Relaxed structures: Fm-3m Ag(100) on I-4 ZnGa2Te4(100)

8 cells of Ag(100) on 1 of ZnGa2Te4(100), with [011] along [010]; the film is strained by +3.5% and +2.4% in the plane and −4.1% along its normal. The learned potential PET-MAD placed the film on the substrate, for up to three pairs of terminations. DFT then relaxed up to 6 Å on each side of the interface, with the rest of the substrate held and the rest of the film rigid, and the same atoms of each slab alone.

The strained slab of Fm-3m Ag(100) alone (Ag48), relaxed in r2SCAN+rVV10:
48
Lattice="5.9775 0 0 0 11.8225 0 0 0 23.04" pbc="T T F"
Ag 2.863 0.111 6.663
Ag 5.852 0.111 6.663
Ag 2.863 3.067 6.663
Ag 5.852 3.067 6.663
Ag 2.863 6.023 6.663
Ag 5.852 6.023 6.663
Ag 2.863 8.978 6.663
Ag 5.852 8.978 6.663
Ag 1.37 1.588 8.579
Ag 4.359 1.588 8.579
Ag 1.37 4.543 8.579
Ag 4.359 4.543 8.579
Ag 1.37 7.499 8.579
Ag 4.359 7.499 8.579
Ag 1.37 10.454 8.579
Ag 4.359 10.454 8.579
Ag 2.866 0.109 10.545
Ag 5.854 0.109 10.545
Ag 2.866 3.065 10.545
Ag 5.854 3.065 10.545
Ag 2.866 6.02 10.545
Ag 5.854 6.02 10.545
Ag 2.866 8.976 10.545
Ag 5.854 8.976 10.545
Ag 1.372 1.587 12.495
Ag 4.361 1.587 12.495
Ag 1.372 4.543 12.495
Ag 4.361 4.543 12.495
Ag 1.372 7.498 12.495
Ag 4.361 7.498 12.495
Ag 1.372 10.454 12.495
Ag 4.361 10.454 12.495
Ag 2.864 0.108 14.461
Ag 5.853 0.108 14.461
Ag 2.864 3.064 14.461
Ag 5.853 3.064 14.461
Ag 2.864 6.019 14.461
Ag 5.853 6.019 14.461
Ag 2.864 8.975 14.461
Ag 5.853 8.975 14.461
Ag 1.369 1.588 16.377
Ag 4.357 1.588 16.377
Ag 1.369 4.543 16.377
Ag 4.357 4.543 16.377
Ag 1.369 7.499 16.377
Ag 4.357 7.499 16.377
Ag 1.369 10.455 16.377
Ag 4.357 10.455 16.377
